Relaxed structures from a DFT study of interstitial H near the interface of amorphous HfO2 on amorphous InGa3Zn2O8

They can include metastable forms and reference structures, such as a clean host or a free molecule. Learned potentials proposed many of the starting structures, and made any amorphous part.

A periodic cell (Ga60HHf80In20O320Zn40, charge -1), relaxed in HSE06:
521
Lattice="11 11 0 -11 11 0 0 0 25.96" pbc="T T T"
O 6.26 8.393 0.035
Ga 0.864 4.812 0.189
Ga 0.86 15.862 0.175
O 0.628 1.314 0.381
O 0.628 12.328 0.371
Ga 1.807 9.309 0.574
Ga -9.182 9.352 0.559
O -6.659 10.969 0.646
O 4.255 10.979 0.67
O 4.52 16.732 0.727
O 4.5 5.747 0.755
O 0.606 7.948 0.794
O 0.491 19.093 0.832
O -7.542 8.447 0.898
O 3.454 8.45 0.929
O -0.725 16.857 0.941
O -0.741 5.803 0.967
Zn -6.246 12.879 0.983
Zn 4.753 12.883 0.976
In -1.27 2.411 1.085
In -1.271 13.442 1.094
O 7.705 9.944 1.333
O -3.304 9.967 1.33
O 1.826 5.462 1.685
O -3.811 5.839 1.705
Zn 7.281 11.837 1.71
Zn -3.73 11.858 1.715
O 1.823 16.51 1.662
O -3.823 16.855 1.724
Zn -3.914 7.944 1.771
Zn 7.067 7.961 1.801
In 9.782 9.79 1.837
In -1.238 9.825 1.856
O 1.01 10.334 1.934
O -9.956 10.359 1.952
Ga -6.487 9.768 2.083
Ga 4.489 9.762 2.097
Ga -9.604 12.276 2.13
Ga 1.387 12.278 2.123
O 6.205 13.6 2.145
Zn -5.309 15.579 2.08
Zn 5.702 15.565 2.077
O -7.851 13.005 2.183
O 3.137 13.018 2.174
O -4.796 13.623 2.151
Ga 0.513 6.733 2.273
O -1.957 7.786 2.335
Ga 0.507 17.774 2.259
O 0.582 3 2.398
O 0.578 14.014 2.389
In 3.472 17.757 2.424
O -1.983 18.769 2.366
O -2.109 3.692 2.547
Ga -2.101 5.576 2.527
In 3.457 6.753 2.459
O 9.348 11.841 2.468
O -1.658 11.872 2.482
Ga -2.107 16.623 2.545
O -2.098 14.734 2.553
Zn 2.623 3.82 2.707
Zn 2.609 14.836 2.688
O -5.776 8.069 2.853
O 5.21 8.07 2.877
O 5.759 11.038 2.986
O -5.227 11.053 2.995
O 1.729 18.847 3.125
O 1.704 7.832 3.159
O 4.22 4.901 3.382
O 4.218 15.903 3.36
O -7.649 10.157 3.465
O 3.32 10.163 3.464
O -0.402 16.788 3.545
O -0.411 5.763 3.559
Zn -3.459 13.893 3.616
Zn 7.542 13.853 3.623
Ga -9.476 9.649 3.725
Ga 1.493 9.647 3.725
Zn -6.951 12.001 3.709
Zn 4.032 12.005 3.695
Ga 0.161 4.042 3.889
Ga 0.152 15.06 3.88
O -0.72 9.643 3.992
O -0.717 20.633 3.981
O -9.826 11.741 4.083
O 1.162 11.747 4.064
O -2.821 6.043 4.28
O -2.804 17.044 4.319
In -1.96 7.946 4.483
Ga -4.254 10.645 4.475
Ga 6.738 10.647 4.469
In -0.918 11.799 4.506
In 10.087 11.778 4.502
In -1.961 18.958 4.508
O 1.891 4.251 4.573
O 1.888 15.259 4.556
Ga -5.565 7.872 4.702
Ga 5.439 7.873 4.721
O -3.91 8.879 4.679
O 7.087 8.884 4.689
O 3.469 6.894 4.886
O -2.976 11.958 4.948
O 8.021 11.957 4.937
O 3.467 17.89 4.876
O -0.763 2.945 5.036
O -0.756 13.963 5.042
O -4.39 14.571 5.106
O 6.596 14.565 5.09
Ga 3.449 16.047 5.145
Ga 3.447 5.05 5.161
O -7.31 12.957 5.281
O 3.681 12.95 5.275
Ga -3.785 5.19 5.545
O 1.603 9.308 5.578
Ga -3.779 16.195 5.577
O 1.606 20.283 5.574
O -5.101 6.437 5.709
O 5.904 6.444 5.733
O -5.13 11.237 5.977
O 5.867 11.242 5.972
In -9.099 12.26 6.016
In 1.895 12.253 6.011
Ga 2.753 8.034 6.112
Ga 2.754 19.012 6.121
Zn -5.933 13.911 6.176
Zn 5.063 13.898 6.172
O -6.436 8.691 6.319
O 4.563 8.701 6.33
O -1.274 7.894 6.438
O -1.272 18.898 6.46
O -0.195 0.323 6.557
O -0.199 11.332 6.551
Zn 0 9.323 6.672
Zn 0.017 20.316 6.685
Ga -0.571 3.396 6.801
O 4.073 4.541 6.829
Ga -3.547 12.105 6.763
Ga 7.453 12.104 6.764
Ga -0.559 14.4 6.811
O 4.061 15.525 6.82
Ga -6.271 10.373 7.096
Ga 4.732 10.388 7.104
O 1.038 2.645 7.308
O -0.466 5.144 7.275
O -3.051 5.18 7.258
O 1.044 13.634 7.321
O -0.461 16.143 7.301
O -3.051 16.184 7.295
Zn -5.345 7.236 7.404
Zn 5.649 7.247 7.424
O -7.981 11.005 7.373
O 3.018 11.013 7.378
O -1.916 2.319 7.58
Ga -1.882 6.61 7.608
O -4.671 13.325 7.574
O -1.913 13.329 7.589
O 6.321 13.318 7.575
Ga -1.879 17.615 7.63
O 2.033 7.443 7.69
O 2.035 18.427 7.701
O -2.691 10.765 7.785
O 8.31 10.765 7.784
O -3.592 7.643 8.208
O 7.401 7.654 8.224
Ga -1.081 11.643 8.2
Ga 9.924 11.635 8.207
Zn 0.912 5.909 8.257
Zn 0.914 16.903 8.294
O -5.219 10.373 8.585
O 5.779 10.402 8.592
In -3.318 3.614 8.686
O 0.394 9.829 8.651
In -3.315 14.611 8.715
O 0.4 20.815 8.656
Ga 4.201 4.691 8.763
Ga -3.55 9.406 8.837
Ga 7.441 9.422 8.844
Ga 4.201 15.679 8.752
O -6.465 6.673 8.869
O 4.536 6.681 8.899
Ga -8.81 10.36 8.895
Ga 2.19 10.36 8.893
Zn 1.742 2.676 9.02
Zn 1.773 13.677 9.028
O -7.248 13.899 9.116
O -0.803 6.904 9.197
Zn -5.499 12.524 9.155
Zn 5.49 12.542 9.193
O 3.767 13.887 9.151
O -0.808 17.899 9.22
Ga 2.835 7.413 9.422
Ga 2.847 18.401 9.435
O -5.002 15.652 9.536
O 5.996 15.653 9.513
O 2.355 5.489 9.567
O -7.554 9.189 9.557
O 3.449 9.195 9.562
O 2.371 16.47 9.596
Ga -0.285 8.705 10.002
O -9.054 11.804 9.956
O 1.949 11.794 9.971
O -1.093 12 10.032
O 9.934 11.994 10.038
Ga -0.279 19.712 10.022
O -2.06 9.329 10.113
O 8.939 9.344 10.113
O -3.827 13.066 10.119
O 7.177 13.085 10.12
In -4.674 6.633 10.169
In 6.333 6.642 10.184
O -2.147 4.184 10.421
O -4.58 8.821 10.459
O 6.416 8.838 10.466
O -2.185 15.173 10.5
O 1.335 7.856 10.579
Ga -6.132 9.891 10.631
O 1.341 18.839 10.592
Ga -1.439 5.869 10.671
Ga 4.856 9.882 10.672
O -6.185 11.706 10.709
Ga -1.459 16.874 10.694
O 1.136 3.18 10.767
O 4.821 11.698 10.762
O 1.114 14.168 10.766
Ga -2.689 11.931 11.005
Ga 8.332 11.965 11.001
O -2.852 6.865 11.149
Zn 0.488 11.472 11.145
In -7.644 13.072 11.129
Zn -10.475 11.486 11.183
In 3.325 13.007 11.194
O -2.851 17.889 11.163
Ga 1.849 4.866 11.383
Ga 1.838 15.832 11.411
Zn 7.341 14.515 11.624
O 3.537 4.093 11.652
O -0.017 5.346 11.684
Ga -3.059 8.81 11.665
Ga 7.941 8.844 11.66
Zn -3.765 14.449 11.671
O 3.516 15.016 11.712
O -0.036 16.334 11.691
O -5.919 6.647 11.832
O 0.085 9.623 11.829
O 0.091 20.616 11.824
O 5.213 6.617 11.92
In -0.612 3.12 12.123
In -0.701 14.145 12.059
O -3.325 10.684 12.186
O 7.666 10.731 12.185
O -6.477 9.394 12.348
O 4.502 9.335 12.37
Ga 1.145 8.073 12.474
O -2.596 13.069 12.512
O 8.472 13.108 12.494
Ga 4.734 16.043 12.528
Ga 1.15 19.043 12.485
Ga 4.774 5.02 12.571
O 2.104 6.368 12.794
O 0.041 12.299 12.849
O 2.081 17.312 12.811
O 0.149 1.285 12.924
O 2.865 11.98 12.931
O -8.059 12.07 12.857
O 6.227 15.099 12.995
Zn -5.327 8.051 13.122
O -4.949 14.823 13.075
Zn 5.72 8.056 13.2
O -3.417 8.233 13.348
O 7.619 8.296 13.349
O 1.284 3.764 13.363
O -0.4 7.447 13.383
Zn 10.381 10.425 13.448
O 1.231 14.734 13.365
O -0.393 18.437 13.406
Zn -7.569 10.281 13.538
Zn -0.605 10.422 13.465
Zn 3.477 10.23 13.624
O -1.295 4.247 13.792
O -1.372 15.242 13.769
Hf 0.258 5.563 13.863
Hf 0.198 16.533 13.873
O 2.111 8.657 14.034
O 2.17 19.627 14.003
Hf -3.57 11.81 14.087
Hf 7.436 11.82 14.09
Hf 1.632 12.979 14.119
Hf 1.831 2.047 14.156
O 4.283 5.309 14.358
O 4.256 16.224 14.355
Zn -2.038 7.518 14.495
Zn -2.042 18.572 14.527
Hf 3.181 6.967 14.684
O -2.08 10.694 14.715
O 8.886 10.69 14.715
O 5.779 13.041 14.745
Hf 3.146 17.919 14.713
O -6.059 7.835 14.899
O -5.243 12.844 14.934
O 4.91 7.992 14.961
O 0.465 10.709 15.086
Hf 5.68 15.02 15.076
O 0.328 21.507 15.118
O -4.813 10.453 15.2
Hf -5.653 14.795 15.196
O 1.66 5.75 15.346
O 6.12 10.628 15.287
O -7.947 10.899 15.336
O -2.476 13.136 15.322
O 8.584 13.145 15.312
O 1.613 16.686 15.35
O -7.776 13.902 15.435
O 3.271 10.644 15.509
O 3.113 13.534 15.489
O -3.718 5.055 15.613
O -0.916 5.972 15.6
O -3.933 15.9 15.634
O -1.002 16.959 15.599
Hf -2.071 15.158 15.738
O 0.714 1.938 15.835
Hf -1.889 4.126 15.783
O 0.535 13.081 15.81
O -2.943 7.875 16.142
Hf 10.006 11.804 16.092
Hf -1.049 11.857 16.107
Hf 4.613 11.999 16.113
O -3.067 18.921 16.125
Hf -9.393 9.456 16.16
Hf 1.579 9.456 16.161
Hf -4.804 8.691 16.315
Hf -6.261 11.556 16.28
Hf 6.141 8.848 16.439
O 2.726 7.699 16.602
O 2.716 18.686 16.593
O 0.002 8.127 16.759
O -0.023 19.102 16.756
O -0.013 4.066 16.943
O -0.052 15.104 17.008
Hf 0.669 6.217 17.063
O 5.413 14.924 17.07
Hf 0.659 17.203 17.071
Hf 1.934 3.035 17.16
Hf 1.841 14.012 17.159
O -5.659 14.89 17.202
O -6.34 9.71 17.306
O -1.042 10.392 17.518
O 9.9 10.382 17.528
O -5.483 7.14 17.555
O 5.466 7.141 17.553
O 5.924 12.166 17.639
O -2.523 4.258 17.704
O -2.572 15.279 17.703
Hf -1.908 19.452 17.744
Hf -1.908 8.496 17.799
O -9.075 10.361 17.81
O -4.987 12.005 17.801
O -7.479 12.775 17.824
Hf -4.233 16.523 17.85
O -1.391 1.837 17.86
Hf -4.137 5.561 17.85
O 4.883 9.672 17.936
O 2.085 10.165 17.882
O -1.458 12.844 17.886
O 3.484 12.868 17.885
O 2.163 4.869 18.015
O -3.681 9.53 17.955
O 7.402 9.604 17.973
O 2.162 15.85 18.014
Hf 3.69 8.02 18.45
Hf -7.181 8.116 18.544
O 1.047 12.848 18.611
O 1.096 2.041 18.694
O -2.762 6.813 18.703
O -2.806 17.8 18.684
Hf 5.261 13.806 18.831
Hf -0.864 3.629 18.866
O -0.238 5.735 18.877
Hf -5.709 13.685 18.887
Hf -0.928 14.653 18.86
O -0.252 16.774 18.896
O 1.675 7.498 18.998
O 1.706 18.542 18.994
Hf 6.326 10.875 19.231
Hf -0.947 11.433 19.258
Hf 9.918 11.412 19.27
Hf 2.63 11.519 19.317
Hf -8.457 11.575 19.335
Hf -4.619 10.723 19.391
O -4.875 15.644 19.527
O 6.09 15.711 19.462
O -0.9 19.425 19.543
O -0.844 8.401 19.575
O 3.852 6.396 19.685
O 3.845 17.431 19.712
O 6.89 13.064 19.806
Hf 1.768 5.617 19.936
O -5.738 9.039 19.876
O -4.083 13.01 19.925
Hf 1.778 16.656 19.918
O -6.43 11.874 20.028
O 4.587 11.916 20.002
O 3.218 9.386 20.101
O -8.095 9.558 20.054
O -2.599 10.636 20.104
O 0.758 10.78 20.147
O -2.134 4.507 20.22
O 8.254 10.789 20.157
O -10.385 10.869 20.183
O 0.71 14.932 20.335
O -2.131 15.506 20.255
O 0.667 3.956 20.422
Hf -1.533 6.475 20.434
O -6.842 14.386 20.448
Hf -1.562 17.491 20.429
O -1.22 2.101 20.453
Hf 0.99 8.769 20.521
O -1.148 13.066 20.474
O 4.181 14.427 20.455
Hf 0.922 19.806 20.482
O 6.078 9.703 20.956
Hf 4.724 5.274 21.208
O -8.693 12.605 21.203
O 2.344 12.608 21.152
Hf 7.628 14.257 21.244
Hf 4.743 16.308 21.216
O 0.418 6.784 21.267
O -2.917 7.723 21.323
Hf -3.412 14.285 21.282
O 0.402 17.813 21.257
O -2.972 18.671 21.332
Hf 0.493 2.281 21.529
H -4.496 10.319 21.491
Hf 0.548 13.32 21.525
Hf -6.729 9.008 21.72
O 2.653 5.581 21.758
Hf 8.037 9.607 21.831
O 2.644 16.58 21.757
Hf 4.328 9.015 21.887
Hf -2.654 9.626 21.923
O -0.805 20.469 21.942
O -4.35 4.898 21.989
O -5.695 7.178 22.042
O 5.259 7.155 22.039
O -0.574 9.506 22.002
Hf -6.816 12.961 22.01
Hf 4.2 12.995 22.007
O -4.39 15.906 22.041
O 2.31 19.404 22.113
O 2.27 8.415 22.18
O -1.863 5.701 22.442
O -6.779 10.894 22.473
O 4.193 10.945 22.536
O 6.215 13.131 22.5
O -1.883 16.704 22.468
O -4.816 13.18 22.554
O -2.323 2.821 22.933
Hf -3.75 6.681 22.925
O -2.33 13.82 22.947
O -6.797 14.955 22.914
O 4.234 14.961 22.914
Hf -3.784 17.666 22.952
Hf 1.615 6.73 23.084
O 0.447 14.485 23.138
Hf 1.629 17.754 23.067
O 0.392 0.909 23.248
O 0.446 3.435 23.155
O 0.476 11.951 23.246
O -3.634 8.694 23.535
O 7.159 8.697 23.513
O 8.61 10.761 23.502
O -2.174 10.747 23.596
Hf -0.403 21.148 23.73
Hf -1.365 4.379 23.884
Hf -0.181 10.149 23.856
Hf -1.364 15.377 23.868
O 0.318 8.153 23.992
O -6.678 8.895 23.982
O 4.248 8.915 24.038
O -7.823 12.66 24.008
O 0.334 19.221 23.958
O 3.159 12.702 24.053
O 3.094 6.344 24.421
Hf -3.919 13.219 24.409
Hf 7.097 13.185 24.386
O 3.104 17.362 24.406
O 0.309 5.756 24.528
O -5.195 5.957 24.467
O 5.784 5.956 24.497
Hf -7.034 10.81 24.529
O 0.309 16.797 24.504
Hf 3.918 10.855 24.565
Hf 1.273 2.145 24.659
O -2.487 6.479 24.714
O -4.884 11.293 24.663
O 6.038 11.3 24.7
Hf 1.262 13.213 24.667
O -2.525 17.587 24.731
Hf 4.126 4.475 24.782
Hf 4.146 15.49 24.792
O 1.876 10.242 24.963
O -9.018 10.286 24.977
O -2.973 3.882 25.078
O -2.975 14.936 25.07
Hf 7.472 9.948 25.167
Hf -3.45 9.971 25.171
Hf -6.345 7.465 25.328
Hf -0.812 7.325 25.425
Hf 4.623 7.443 25.367
O -5.594 14.005 25.418
O 5.416 14.001 25.401
Hf -0.807 18.36 25.38
O -0.335 3.47 25.537
O 2.328 3.788 25.473
O -0.334 14.508 25.541
O 2.327 14.841 25.471
O -1.429 20.399 25.496
O -1.329 9.391 25.6
Zn -3.794 5.453 25.802
Zn -3.784 16.496 25.82
O -2.802 12.302 25.912
O 8.186 12.254 25.887
O -4.683 8.38 25.957
